Relaxed structures from a DFT study of these cases:
- MoOF4 adsorbed on a full inhibitor layer of acetic acid (bound by AcOH + NH2* → C2H3O2* + NH3; 4.3 per nm²) on amorphous Si3N4 with 4.3 NH2 and 4.3 NH per nm²
- the reaction MoOF4 → MoOF3* + F* at a full inhibitor layer of acetic acid (bound by AcOH + NH2* → C2H3O2* + NH3; 4.3 per nm²) on amorphous Si3N4 with 4.3 NH2 and 4.3 NH per nm²
- the reaction N-H* + MoOF4 → N-MoOF3* + HF at a full inhibitor layer of acetic acid (bound by AcOH + NH2* → C2H3O2* + NH3; 4.3 per nm²) on amorphous Si3N4 with 4.3 NH2 and 4.3 NH per nm²
- the reaction [C2H3O2]* + MoOF4 → F* + [C2H3O2]MoOF3 at a full inhibitor layer of acetic acid (bound by AcOH + NH2* → C2H3O2* + NH3; 4.3 per nm²) on amorphous Si3N4 with 4.3 NH2 and 4.3 NH per nm²
- MoOF4 adsorbed on a full inhibitor layer of acetic acid (bound by AcOH + NH2* → C2H3O2* + NH3; 4.3 per nm²), less one molecule per cell, on amorphous Si3N4 with 4.3 NH2 and 4.3 NH per nm²
- the reaction MoOF4 → MoOF3* + F* at a full inhibitor layer of acetic acid (bound by AcOH + NH2* → C2H3O2* + NH3; 4.3 per nm²), less one molecule per cell, on amorphous Si3N4 with 4.3 NH2 and 4.3 NH per nm²
- the reaction N-H* + MoOF4 → N-MoOF3* + HF at a full inhibitor layer of acetic acid (bound by AcOH + NH2* → C2H3O2* + NH3; 4.3 per nm²), less one molecule per cell, on amorphous Si3N4 with 4.3 NH2 and 4.3 NH per nm²
- the reaction [C2H3O2]* + MoOF4 → F* + [C2H3O2]MoOF3 at a full inhibitor layer of acetic acid (bound by AcOH + NH2* → C2H3O2* + NH3; 4.3 per nm²), less one molecule per cell, on amorphous Si3N4 with 4.3 NH2 and 4.3 NH per nm²

They can include metastable forms and reference structures, such as a clean host or a free molecule. Learned potentials proposed many of the starting structures, and made any amorphous part.

A slab (C10F4H33MoN41O11Si31), relaxed in r2SCAN+rVV10 with the first 39 atoms held:
131
Lattice="10.7284 0 0 0.5929 10.8538 0 0 0 25" pbc="T T F"
H 2.188 4.547 6
H 5.754 2.33 6.18
H 10.494 4.261 6.169
H 3.997 7.335 6.398
H 6.981 8.052 6.418
H 3.483 2.948 6.589
H 6.258 10.457 6.727
H 5.228 4.859 6.786
Si 1.007 4.577 6.898
H 1.956 8.568 7.009
H 10.335 1.802 7.179
N 3.734 6.919 7.282
Si 5.192 1.868 7.478
N 3.711 2.662 7.536
N 8.811 6.255 7.483
H 2.967 10.382 7.474
N 5.474 0.144 7.553
H 8.732 0.884 7.606
H 11.187 8.916 7.608
N 0.959 6.191 7.706
Si 7.428 7.49 7.714
N 8.138 0.096 7.828
Si 4.791 5.75 7.882
Si 2.231 7.385 7.867
N 10.335 8.554 8.019
N 1.193 3.546 8.275
Si 10.277 6.88 8.401
N 3.258 10.443 8.433
Si 10.619 2.415 8.501
N 6.178 6.616 8.522
Si 6.697 0.455 8.707
N 6.376 2.136 8.839
Si 2.889 3.427 8.774
Si 9.291 9.658 8.783
Si 8.696 4.95 8.914
N 7.897 8.588 8.904
N 9.094 3.269 8.985
N 3.942 4.813 9.137
N 2.371 7.853 9.543
Si 2.221 0.794 9.619
N 0.508 1.112 9.61
Si 3.467 9.266 9.632
Si 7.493 3.039 9.833
N 9.8 5.962 9.787
N 7.267 4.745 9.875
N 3.06 2.26 9.988
N 4.977 8.685 10.013
Si 6.637 8.93 10.021
Si 6.404 6.195 10.202
N 7.152 10.533 10.329
N 9.732 10.386 10.374
Si 3.917 5.111 10.826
N 3.315 10.539 10.828
Si 10.545 0.208 11.046
Si 1.96 7.097 11.103
N 7.002 7.592 11.064
N 4.991 6.314 11.214
N 2.289 5.375 11.265
N 7.788 2.496 11.456
Si 10.018 5.748 11.45
Si 8.43 10.292 11.524
Si 3.678 2.487 11.588
N 4.668 3.828 11.617
Si 4.716 7.964 11.622
N 11.1 7.071 11.732
N 10.523 4.131 11.838
N 4.781 1.279 12.063
N 3.034 8.029 12.104
N 0.845 9.68 12.174
Si 4.394 10.763 12.228
N 10.507 1.413 12.3
Si 9.427 2.78 12.283
Si 1.452 4.283 12.343
N 8.849 8.825 12.383
Si 6.464 1.737 12.496
N 8.686 6.007 12.489
Si 7.844 7.462 12.509
N 2.247 2.767 12.557
H 4.91 4.123 12.562
Si 10.485 8.424 12.569
N 5.232 9.314 12.604
N 7.384 0.368 12.857
Si 2.326 9.385 12.989
Si 1.319 1.469 13.217
H 8.51 5.348 13.243
N 2.41 0.109 13.293
H 5.692 9.26 13.504
H 7.488 0.025 13.804
O 6.211 2.707 13.828
O 9.013 3.233 13.807
O 1.366 5.012 13.878
O 6.906 7.566 13.875
O 3.593 5.212 14.108
N 10.519 7.883 14.253
H 0.447 7.135 14.466
F 2.216 8.784 14.473
C 2.482 5.314 14.579
O 0.784 1.799 14.735
O 6.903 5.473 14.699
C 6.53 6.612 14.778
O 5.326 0.954 14.929
C 5.637 2.121 14.926
F 10.36 10.393 14.959
C 8.908 2.842 15.107
H 4.709 7.533 15.327
O 8.405 1.809 15.443
H 4.847 3.913 15.707
H 10.45 4.164 15.712
Mo 9.749 8.794 15.72
C 5.627 7.19 15.812
F 8.133 9.732 15.816
C 1.501 1.964 15.883
H 8.823 4.789 15.936
H 2.337 6.927 15.943
O 2.325 2.832 15.998
C 9.442 3.893 16.025
C 2.202 5.842 15.951
C 5.448 3.072 16.053
F 8.685 7.314 16.212
H 1.195 5.609 16.288
H 6.109 8.057 16.266
H 6.416 3.471 16.354
H 2.925 5.416 16.643
H 5.389 6.44 16.56
H 1.966 10.84 16.601
C 1.091 0.989 16.933
H 4.959 2.561 16.876
H 10.732 0.99 17.025
O 10.757 8.707 17.045
H 9.432 3.536 17.052
H 1.572 1.222 17.879

A slab (C10F4H33MoN41O11Si31), relaxed in r2SCAN+rVV10 with the first 39 atoms held:
131
Lattice="10.7284 0 0 0.5929 10.8538 0 0 0 25" pbc="T T F"
H 2.188 4.547 6
H 5.754 2.33 6.18
H 10.494 4.261 6.169
H 3.997 7.335 6.398
H 6.981 8.052 6.418
H 3.483 2.948 6.589
H 6.258 10.457 6.727
H 5.228 4.859 6.786
Si 1.007 4.577 6.898
H 1.956 8.568 7.009
H 10.335 1.802 7.179
N 3.734 6.919 7.282
Si 5.192 1.868 7.478
N 3.711 2.662 7.536
N 8.811 6.255 7.483
H 2.967 10.382 7.474
N 5.474 0.144 7.553
H 8.732 0.884 7.606
H 11.187 8.916 7.608
N 0.959 6.191 7.706
Si 7.428 7.49 7.714
N 8.138 0.096 7.828
Si 4.791 5.75 7.882
Si 2.231 7.385 7.867
N 10.335 8.554 8.019
N 1.193 3.546 8.275
Si 10.277 6.88 8.401
N 3.258 10.443 8.433
Si 10.619 2.415 8.501
N 6.178 6.616 8.522
Si 6.697 0.455 8.707
N 6.376 2.136 8.839
Si 2.889 3.427 8.774
Si 9.291 9.658 8.783
Si 8.696 4.95 8.914
N 7.897 8.588 8.904
N 9.094 3.269 8.985
N 3.942 4.813 9.137
N 2.371 7.853 9.543
Si 2.263 0.795 9.608
N 0.545 1.148 9.57
Si 3.48 9.253 9.639
Si 7.485 3.043 9.825
N 7.252 4.752 9.844
N 9.802 5.965 9.772
N 3.081 2.264 9.987
N 4.997 8.644 9.993
Si 6.658 8.919 10.052
Si 6.436 6.22 10.266
N 7.105 10.54 10.336
N 9.648 10.542 10.289
Si 3.923 5.089 10.825
N 3.411 10.558 10.805
Si 10.523 0.256 10.889
Si 1.983 7.083 11.131
N 4.993 6.284 11.218
N 6.944 7.662 11.236
N 2.298 5.344 11.289
Si 10.002 5.748 11.427
N 7.758 2.5 11.462
Si 8.433 10.3 11.48
Si 3.653 2.459 11.603
N 4.648 3.798 11.641
N 0.964 9.673 11.603
Si 4.828 7.952 11.652
N 10.496 4.099 11.781
N 11.106 7.035 11.777
N 4.732 1.26 12.146
N 3.093 8.025 12.136
Si 9.406 2.765 12.236
N 10.443 1.357 12.27
Si 1.415 4.23 12.307
N 8.548 5.871 12.324
N 8.968 8.84 12.262
Si 4.34 10.725 12.273
Si 10.638 8.565 12.442
Si 6.423 1.716 12.48
N 2.194 2.7 12.537
H 4.898 4.11 12.577
Si 8.036 7.459 12.73
N 5.22 9.322 12.696
N 7.264 0.28 12.845
Si 2.147 9.359 12.833
H 6.176 9.611 12.891
Si 1.249 1.401 13.186
H 8.669 5.326 13.175
N 2.309 0.006 13.304
H 7.765 0.235 13.727
O 6.267 2.711 13.824
O 9.05 3.203 13.806
O 6.59 7.304 13.781
O 1.219 4.902 13.853
N 0.88 8.81 13.866
F 8.927 7.384 14.213
O 3.4 5.201 14.253
C 2.241 5.3 14.607
H 0.922 8.151 14.628
O 0.765 1.755 14.721
C 6.291 7.956 14.823
C 5.635 2.235 14.94
O 5.236 1.101 15.023
C 8.92 2.659 15.027
H 4.493 6.845 15.04
O 8.568 1.522 15.23
O 7.021 8.924 15.234
H 4.838 4.067 15.618
C 5.071 7.596 15.573
H 4.497 8.509 15.744
C 1.529 1.759 15.851
H 8.768 4.607 15.902
C 1.807 5.868 15.924
H 0.768 6.194 15.897
C 5.5 3.283 15.993
H 10.339 3.846 16.034
H 2.148 10.509 16.038
O 2.21 2.706 16.145
C 9.265 3.654 16.092
O 9.678 9.544 16.067
H 6.47 3.734 16.2
H 2.464 6.685 16.216
H 5.377 7.205 16.549
C 1.342 0.523 16.664
H 1.907 5.074 16.667
Mo 8.233 9.205 16.786
H 0.289 0.448 16.944
H 5.077 2.844 16.892
F 7.982 7.367 17.009
H 9.006 3.271 17.076
F 7.31 10.758 17.11
H 1.977 0.543 17.544
F 8.704 9.192 18.575

A slab (C10F4H33MoN41O11Si31, net moment 1 μB), relaxed in r2SCAN+rVV10 with the first 39 atoms held:
131
Lattice="10.7284 0 0 0.5929 10.8538 0 0 0 25" pbc="T T F"
H 2.188 4.547 6
H 5.754 2.33 6.18
H 10.494 4.261 6.169
H 3.997 7.335 6.398
H 6.981 8.052 6.418
H 3.483 2.948 6.589
H 6.258 10.457 6.727
H 5.228 4.859 6.786
Si 1.007 4.577 6.898
H 1.956 8.568 7.009
H 10.335 1.802 7.179
N 3.734 6.919 7.282
Si 5.192 1.868 7.478
N 3.711 2.662 7.536
N 8.811 6.255 7.483
H 2.967 10.382 7.474
N 5.474 0.144 7.553
H 8.732 0.884 7.606
H 11.187 8.916 7.608
N 0.959 6.191 7.706
Si 7.428 7.49 7.714
N 8.138 0.096 7.828
Si 4.791 5.75 7.882
Si 2.231 7.385 7.867
N 10.335 8.554 8.019
N 1.193 3.546 8.275
Si 10.277 6.88 8.401
N 3.258 10.443 8.433
Si 10.619 2.415 8.501
N 6.178 6.616 8.522
Si 6.697 0.455 8.707
N 6.376 2.136 8.839
Si 2.889 3.427 8.774
Si 9.291 9.658 8.783
Si 8.696 4.95 8.914
N 7.897 8.588 8.904
N 9.094 3.269 8.985
N 3.942 4.813 9.137
N 2.371 7.853 9.543
Si 2.265 0.796 9.608
N 0.547 1.148 9.572
Si 3.476 9.248 9.635
Si 7.485 3.041 9.828
N 7.245 4.752 9.833
N 9.803 5.964 9.771
N 3.081 2.266 9.989
N 4.999 8.639 9.985
Si 6.666 8.918 10.056
Si 6.442 6.219 10.278
N 7.102 10.54 10.334
N 9.644 10.552 10.288
Si 3.92 5.091 10.825
N 3.43 10.552 10.797
Si 10.522 0.259 10.894
Si 1.98 7.084 11.135
N 4.992 6.287 11.214
N 6.942 7.662 11.236
N 2.297 5.347 11.288
Si 10.002 5.747 11.428
N 7.758 2.506 11.465
Si 8.431 10.305 11.482
Si 3.653 2.464 11.605
N 4.648 3.804 11.643
N 0.968 9.671 11.591
Si 4.83 7.95 11.663
N 10.5 4.1 11.781
N 11.103 7.039 11.775
N 4.737 1.264 12.136
N 3.094 8.028 12.133
Si 9.411 2.769 12.247
N 10.447 1.358 12.278
Si 1.417 4.238 12.316
N 8.536 5.865 12.304
N 8.966 8.842 12.25
Si 4.353 10.728 12.271
Si 10.636 8.57 12.443
Si 6.424 1.721 12.485
N 2.2 2.707 12.545
H 4.894 4.117 12.579
Si 8.046 7.458 12.735
N 5.226 9.322 12.687
N 7.26 0.283 12.845
Si 2.146 9.365 12.831
H 6.175 9.592 12.933
Si 1.255 1.405 13.195
H 8.646 5.313 13.153
N 2.315 0.012 13.283
H 7.761 0.234 13.729
O 6.265 2.709 13.831
O 9.055 3.212 13.813
O 1.214 4.928 13.848
O 6.628 7.317 13.792
N 0.875 8.834 13.86
F 8.991 7.369 14.179
O 3.392 5.202 14.276
C 2.229 5.341 14.606
O 0.804 1.781 14.731
H 0.894 8.224 14.661
C 5.598 2.246 14.935
C 6.393 7.925 14.889
O 5.148 1.13 14.997
C 8.916 2.637 15.025
O 8.581 1.491 15.19
H 4.628 6.757 15.152
O 7.118 8.887 15.276
H 4.738 4.016 15.68
C 5.218 7.501 15.682
C 1.559 1.811 15.872
H 8.753 4.572 15.932
C 1.787 5.978 15.887
H 0.733 6.251 15.855
H 4.63 8.391 15.916
H 3.029 10.764 15.871
C 5.485 3.284 15.999
C 9.23 3.608 16.118
H 6.43 3.81 16.129
H 10.309 3.783 16.109
H 2.407 6.848 16.102
O 9.765 9.521 16.24
O 1.968 2.856 16.302
C 1.745 0.474 16.504
H 1.39 10.787 16.517
H 5.58 7.087 16.628
H 1.938 5.249 16.684
H 5.165 2.82 16.927
Mo 8.282 9.219 16.904
H 8.931 3.203 17.081
F 8.007 7.377 17.147
F 7.303 10.774 17.114
H 2.16 0.586 17.502
F 8.627 9.278 18.725

A slab (C8FH30N41O8Si31), relaxed in r2SCAN+rVV10 with the first 39 atoms held:
119
Lattice="10.7284 0 0 0.5929 10.8538 0 0 0 25" pbc="T T F"
H 2.188 4.547 6
H 5.754 2.33 6.18
H 10.494 4.261 6.169
H 3.997 7.335 6.398
H 6.981 8.052 6.418
H 3.483 2.948 6.589
H 6.258 10.457 6.727
H 5.228 4.859 6.786
Si 1.007 4.577 6.898
H 1.956 8.568 7.009
H 10.335 1.802 7.179
N 3.734 6.919 7.282
Si 5.192 1.868 7.478
N 3.711 2.662 7.536
N 8.811 6.255 7.483
H 2.967 10.382 7.474
N 5.474 0.144 7.553
H 8.732 0.884 7.606
H 11.187 8.916 7.608
N 0.959 6.191 7.706
Si 7.428 7.49 7.714
N 8.138 0.096 7.828
Si 4.791 5.75 7.882
Si 2.231 7.385 7.867
N 10.335 8.554 8.019
N 1.193 3.546 8.275
Si 10.277 6.88 8.401
N 3.258 10.443 8.433
Si 10.619 2.415 8.501
N 6.178 6.616 8.522
Si 6.697 0.455 8.707
N 6.376 2.136 8.839
Si 2.889 3.427 8.774
Si 9.291 9.658 8.783
Si 8.696 4.95 8.914
N 7.897 8.588 8.904
N 9.094 3.269 8.985
N 3.942 4.813 9.137
N 2.371 7.853 9.543
Si 2.262 0.792 9.619
N 0.539 1.142 9.572
Si 3.483 9.261 9.637
Si 7.491 3.038 9.833
N 9.796 5.962 9.791
N 7.27 4.744 9.88
N 3.083 2.261 9.986
N 4.978 8.636 10.028
Si 6.635 8.918 10.035
Si 6.418 6.2 10.212
N 7.106 10.529 10.344
N 9.643 10.508 10.314
Si 3.931 5.089 10.83
N 3.416 10.558 10.814
Si 10.515 0.261 10.899
Si 1.964 7.065 11.101
N 7.051 7.583 11.076
N 5.01 6.289 11.236
N 2.295 5.334 11.267
N 7.771 2.5 11.467
Si 10.028 5.751 11.455
Si 8.424 10.301 11.516
Si 3.668 2.451 11.601
N 4.659 3.795 11.632
Si 4.697 7.937 11.643
N 0.958 9.688 11.629
N 11.109 7.051 11.746
N 10.505 4.106 11.818
N 3.029 7.992 12.14
N 4.751 1.259 12.161
N 10.465 1.362 12.277
Si 9.416 2.756 12.26
Si 1.438 4.23 12.322
Si 4.387 10.704 12.266
Si 10.648 8.562 12.439
N 8.972 8.838 12.368
Si 6.444 1.724 12.505
N 2.214 2.695 12.539
N 8.719 6.017 12.531
Si 7.928 7.501 12.505
H 4.89 4.104 12.574
N 5.265 9.268 12.618
Si 2.144 9.361 12.847
N 7.329 0.328 12.862
Si 1.279 1.391 13.19
H 8.607 5.36 13.29
N 2.939 10.841 13.316
H 5.666 9.186 13.542
H 7.653 0.119 13.797
O 6.272 2.737 13.832
O 9.047 3.201 13.822
F 7.049 7.548 13.841
O 1.329 4.93 13.864
N 0.879 8.781 13.882
O 3.546 5.181 14.114
C 2.421 5.3 14.55
H 0.995 8.071 14.59
O 0.787 1.748 14.719
C 5.675 2.252 14.963
O 5.338 1.099 15.07
C 8.964 2.663 15.058
O 8.611 1.536 15.284
H 5.044 4.186 15.576
C 1.526 1.739 15.867
H 10.396 3.949 15.935
C 2.109 5.859 15.904
C 5.521 3.305 16.008
H 8.759 4.58 15.979
H 1.082 6.216 15.972
C 9.352 3.671 16.098
H 2.13 10.498 16.095
O 2.238 2.662 16.161
H 2.818 6.646 16.153
H 6.512 3.6 16.362
H 2.235 5.043 16.62
C 1.269 0.522 16.687
H 4.931 2.916 16.833
H 0.197 0.449 16.882
H 9.218 3.26 17.095
H 1.838 0.554 17.612

A molecule (C2F3H3MoO3), relaxed in r2SCAN+rVV10:
12
C2F3H3MoO3
C -1.638 -0.324 -0.155
C -0.812 0.141 -1.312
O 0.522 0.325 -0.994
O -1.182 0.353 -2.424
H -1.247 -1.274 0.217
H -2.672 -0.449 -0.46
H -1.583 0.41 0.654
Mo 1.577 0.206 0.558
O 3.098 0.614 0.044
F 1.446 -1.637 0.393
F 1.724 -0.146 2.365
F 0.768 1.781 1.114

A molecule (C2F3H3MoO3), relaxed in r2SCAN+rVV10:
12
C2F3H3MoO3
C -1.517 0.865 -1.336
C -0.582 0.263 -0.356
O -0.9 -0.135 0.775
O 0.679 0.141 -0.695
H -2.528 0.874 -0.94
H -1.474 0.3 -2.268
H -1.189 1.88 -1.563
Mo 1.354 -0.701 1.019
O 2.942 -0.843 0.563
F 0.677 -2.29 0.363
F 1.18 -1.363 2.724
F 1.359 1.01 1.714

A slab (C8F4H32MoN42O9Si31), relaxed in r2SCAN+rVV10 with the first 39 atoms held:
127
Lattice="10.7284 0 0 0.5929 10.8538 0 0 0 25" pbc="T T F"
H 2.188 4.547 6
H 5.754 2.33 6.18
H 10.494 4.261 6.169
H 3.997 7.335 6.398
H 6.981 8.052 6.418
H 3.483 2.948 6.589
H 6.258 10.457 6.727
H 5.228 4.859 6.786
Si 1.007 4.577 6.898
H 1.956 8.568 7.009
H 10.335 1.802 7.179
N 3.734 6.919 7.282
Si 5.192 1.868 7.478
N 3.711 2.662 7.536
N 8.811 6.255 7.483
H 2.967 10.382 7.474
N 5.474 0.144 7.553
H 8.732 0.884 7.606
H 11.187 8.916 7.608
N 0.959 6.191 7.706
Si 7.428 7.49 7.714
N 8.138 0.096 7.828
Si 4.791 5.75 7.882
Si 2.231 7.385 7.867
N 10.335 8.554 8.019
N 1.193 3.546 8.275
Si 10.277 6.88 8.401
N 3.258 10.443 8.433
Si 10.619 2.415 8.501
N 6.178 6.616 8.522
Si 6.697 0.455 8.707
N 6.376 2.136 8.839
Si 2.889 3.427 8.774
Si 9.291 9.658 8.783
Si 8.696 4.95 8.914
N 7.897 8.588 8.904
N 9.094 3.269 8.985
N 3.942 4.813 9.137
N 2.371 7.853 9.543
Si 2.255 0.793 9.619
N 0.535 1.139 9.57
Si 3.483 9.262 9.635
Si 7.488 3.036 9.841
N 9.797 5.963 9.789
N 7.271 4.745 9.881
N 3.087 2.255 9.985
N 4.976 8.639 10.028
Si 6.636 8.918 10.035
Si 6.42 6.199 10.212
N 7.11 10.528 10.337
N 9.652 10.505 10.32
Si 3.941 5.082 10.83
N 3.392 10.551 10.821
Si 10.512 0.286 10.918
Si 1.974 7.054 11.092
N 7.045 7.586 11.084
N 5.009 6.29 11.236
N 2.306 5.334 11.262
Si 10.037 5.735 11.45
N 7.752 2.49 11.471
Si 8.424 10.308 11.51
Si 3.675 2.448 11.601
N 4.676 3.785 11.62
Si 4.703 7.939 11.643
N 0.39 7.047 11.735
N 0.926 9.707 11.689
N 10.53 4.111 11.823
N 3.023 7.99 12.144
N 4.737 1.248 12.178
N 10.486 1.382 12.282
Si 9.399 2.771 12.338
Si 1.452 4.231 12.32
Si 4.361 10.707 12.275
Si 10.624 8.54 12.411
N 8.956 8.835 12.373
Si 6.441 1.72 12.508
N 2.228 2.698 12.535
N 8.726 6.001 12.515
Si 7.927 7.476 12.514
H 4.907 4.089 12.564
N 5.242 9.277 12.619
Si 2.143 9.353 12.848
N 7.349 0.341 12.862
Si 1.287 1.411 13.198
N 2.907 10.833 13.329
H 8.707 5.446 13.368
H 5.692 9.195 13.52
O 6.2 2.724 13.839
H 7.993 10.778 13.777
N 8.978 3.088 13.943
O 1.436 4.903 13.886
O 6.963 7.565 13.876
N 0.894 8.625 13.922
O 3.664 5.182 14.055
H 8.095 3.476 14.226
H 1.146 7.69 14.242
C 2.563 5.175 14.567
O 0.75 1.842 14.719
H 9.491 2.642 14.684
F 10.071 10.731 14.808
C 6.843 6.747 14.95
C 5.825 2.16 15.025
O 7.452 5.715 15.071
O 5.711 0.965 15.154
H 4.929 7.522 15.439
F 9.288 8.31 15.405
O 2.742 2.292 15.659
H 5.004 3.982 15.715
C 1.546 2.195 15.755
C 5.875 7.306 15.94
C 2.336 5.468 16.017
Mo 10.67 9.427 15.983
C 5.64 3.181 16.093
F 1.597 10.251 16.118
H 6.607 3.632 16.326
H 1.283 5.507 16.274
H 2.81 6.415 16.276
H 6.264 8.25 16.327
H 2.833 4.681 16.586
F 0.76 7.882 16.625
H 10.766 3.283 16.783
H 5.719 6.602 16.753
C 0.741 2.473 16.986
H 5.207 2.714 16.971
H 0.155 1.592 17.251
O 9.978 10.019 17.381
H 1.395 2.746 17.81

A slab (C8F4H32MoN42O9Si31), relaxed in r2SCAN+rVV10 with the first 39 atoms held:
127
Lattice="10.7284 0 0 0.5929 10.8538 0 0 0 25" pbc="T T F"
H 2.188 4.547 6
H 5.754 2.33 6.18
H 10.494 4.261 6.169
H 3.997 7.335 6.398
H 6.981 8.052 6.418
H 3.483 2.948 6.589
H 6.258 10.457 6.727
H 5.228 4.859 6.786
Si 1.007 4.577 6.898
H 1.956 8.568 7.009
H 10.335 1.802 7.179
N 3.734 6.919 7.282
Si 5.192 1.868 7.478
N 3.711 2.662 7.536
N 8.811 6.255 7.483
H 2.967 10.382 7.474
N 5.474 0.144 7.553
H 8.732 0.884 7.606
H 11.187 8.916 7.608
N 0.959 6.191 7.706
Si 7.428 7.49 7.714
N 8.138 0.096 7.828
Si 4.791 5.75 7.882
Si 2.231 7.385 7.867
N 10.335 8.554 8.019
N 1.193 3.546 8.275
Si 10.277 6.88 8.401
N 3.258 10.443 8.433
Si 10.619 2.415 8.501
N 6.178 6.616 8.522
Si 6.697 0.455 8.707
N 6.376 2.136 8.839
Si 2.889 3.427 8.774
Si 9.291 9.658 8.783
Si 8.696 4.95 8.914
N 7.897 8.588 8.904
N 9.094 3.269 8.985
N 3.942 4.813 9.137
N 2.371 7.853 9.543
Si 2.261 0.797 9.613
N 0.54 1.139 9.564
Si 3.481 9.262 9.637
Si 7.496 3.033 9.829
N 9.801 5.958 9.787
N 7.27 4.74 9.883
N 3.09 2.261 9.99
N 4.978 8.643 10.028
Si 6.638 8.918 10.038
Si 6.419 6.198 10.213
N 7.106 10.531 10.347
N 9.646 10.514 10.318
Si 3.925 5.095 10.827
N 3.412 10.565 10.809
Si 10.527 0.259 10.902
Si 1.954 7.077 11.108
N 7.045 7.585 11.077
N 5.005 6.292 11.233
N 2.292 5.344 11.273
N 7.768 2.456 11.447
Si 10.021 5.751 11.454
Si 8.43 10.327 11.517
Si 3.661 2.455 11.612
N 4.652 3.798 11.63
Si 4.696 7.941 11.64
N 0.953 9.674 11.627
N 10.508 4.113 11.828
N 11.097 7.057 11.752
N 3.028 7.997 12.149
N 4.74 1.261 12.204
N 10.488 1.355 12.271
Si 9.422 2.763 12.312
Si 1.436 4.229 12.31
Si 4.365 10.704 12.261
Si 10.625 8.567 12.448
N 8.941 8.851 12.382
Si 6.447 1.725 12.463
N 2.209 2.699 12.539
N 8.7 6.004 12.504
Si 7.917 7.489 12.512
H 4.892 4.114 12.566
N 5.27 9.284 12.606
N 7.396 0.394 12.897
Si 2.127 9.357 12.861
Si 1.284 1.39 13.201
H 8.607 5.366 13.288
N 2.932 10.832 13.317
H 5.573 9.146 13.561
O 6.221 2.835 13.741
H 7.871 10.7 13.74
O 6.904 7.512 13.845
N 9.019 3.197 13.924
O 1.323 4.893 13.878
N 0.853 8.795 13.887
O 3.52 5.271 14.151
H 9.791 3.659 14.389
H 8.712 2.443 14.528
C 2.386 5.293 14.584
H 0.921 8.137 14.648
O 0.777 1.753 14.749
C 6.049 2.516 15.001
C 7.129 7.018 15.087
O 6.08 1.334 15.361
O 8.172 6.51 15.414
H 5.038 4.279 15.497
H 5.082 6.645 15.473
F 7.777 9.782 15.549
O 2.761 2.385 15.614
C 1.59 2.132 15.76
C 5.852 3.673 15.901
H 6.762 4.28 15.875
C 5.916 7.17 15.948
C 2.036 5.753 15.967
H 5.644 8.225 16.017
H 0.969 5.934 16.083
H 2.61 6.646 16.214
F 8.485 1.021 16.379
H 2.342 4.966 16.662
H 5.635 3.348 16.912
H 6.104 6.773 16.941
Mo 6.999 0.085 17.014
H 10.811 3.011 16.973
C 0.839 2.226 17.052
F 5.84 10.354 17.145
H 0.298 1.297 17.233
H 1.52 2.444 17.869
F 6.575 1.553 18.066
O 8.319 10.001 18.175

A slab (C8H32N42O8Si31), relaxed in r2SCAN+rVV10 with the first 39 atoms held:
121
Lattice="10.7284 0 0 0.5929 10.8538 0 0 0 25" pbc="T T F"
H 2.188 4.547 6
H 5.754 2.33 6.18
H 10.494 4.261 6.169
H 3.997 7.335 6.398
H 6.981 8.052 6.418
H 3.483 2.948 6.589
H 6.258 10.457 6.727
H 5.228 4.859 6.786
Si 1.007 4.577 6.898
H 1.956 8.568 7.009
H 10.335 1.802 7.179
N 3.734 6.919 7.282
Si 5.192 1.868 7.478
N 3.711 2.662 7.536
N 8.811 6.255 7.483
H 2.967 10.382 7.474
N 5.474 0.144 7.553
H 8.732 0.884 7.606
H 11.187 8.916 7.608
N 0.959 6.191 7.706
Si 7.428 7.49 7.714
N 8.138 0.096 7.828
Si 4.791 5.75 7.882
Si 2.231 7.385 7.867
N 10.335 8.554 8.019
N 1.193 3.546 8.275
Si 10.277 6.88 8.401
N 3.258 10.443 8.433
Si 10.619 2.415 8.501
N 6.178 6.616 8.522
Si 6.697 0.455 8.707
N 6.376 2.136 8.839
Si 2.889 3.427 8.774
Si 9.291 9.658 8.783
Si 8.696 4.95 8.914
N 7.897 8.588 8.904
N 9.094 3.269 8.985
N 3.942 4.813 9.137
N 2.371 7.853 9.543
Si 2.259 0.796 9.614
N 0.538 1.14 9.565
Si 3.479 9.263 9.638
Si 7.492 3.033 9.834
N 9.801 5.96 9.784
N 7.271 4.741 9.885
N 3.085 2.263 9.991
N 4.977 8.645 10.03
Si 6.637 8.919 10.036
Si 6.42 6.199 10.214
N 7.107 10.53 10.343
N 9.647 10.513 10.317
Si 3.933 5.091 10.829
N 3.404 10.562 10.813
Si 10.521 0.267 10.904
Si 1.962 7.074 11.106
N 7.04 7.589 11.083
N 5.008 6.291 11.235
N 2.302 5.343 11.274
Si 10.03 5.751 11.448
N 7.762 2.46 11.457
Si 8.429 10.319 11.513
Si 3.667 2.451 11.609
N 4.658 3.795 11.636
Si 4.701 7.941 11.64
N 0.952 9.684 11.631
N 11.104 7.057 11.746
N 10.523 4.111 11.807
N 3.03 7.997 12.148
N 4.741 1.254 12.183
N 10.478 1.368 12.272
Si 9.412 2.78 12.299
Si 1.443 4.227 12.303
Si 4.365 10.706 12.263
Si 10.632 8.564 12.442
N 8.95 8.845 12.378
Si 6.442 1.719 12.486
N 2.215 2.698 12.543
N 8.71 6.001 12.497
Si 7.929 7.482 12.508
H 4.899 4.103 12.575
N 5.266 9.283 12.612
N 7.396 0.377 12.889
Si 2.129 9.359 12.857
Si 1.279 1.394 13.192
H 8.612 5.32 13.25
N 2.926 10.838 13.321
H 5.556 9.154 13.572
H 7.838 10.697 13.732
O 6.245 2.745 13.812
N 9 3.317 13.873
O 1.329 4.894 13.871
O 6.936 7.52 13.864
N 0.859 8.784 13.887
O 3.527 5.257 14.165
H 8.355 2.783 14.433
H 9.8 3.588 14.429
C 2.388 5.296 14.58
H 0.945 8.089 14.613
O 0.736 1.762 14.735
C 5.834 2.237 15.003
C 7.179 7.007 15.093
O 5.691 1.052 15.188
H 5.131 6.568 15.444
O 8.248 6.561 15.427
O 2.674 2.431 15.672
H 4.881 4.004 15.654
C 1.503 2.16 15.768
C 5.642 3.313 16.019
C 2.023 5.784 15.951
H 0.961 6.005 16.038
C 5.954 7.079 15.951
H 6.572 3.878 16.128
H 5.665 8.126 16.079
H 2.625 6.658 16.2
H 2.282 4.994 16.661
H 10.625 2.963 16.917
H 6.147 6.63 16.921
C 0.706 2.239 17.036
H 5.334 2.88 16.965
H 0.24 1.273 17.235
H 1.346 2.529 17.864
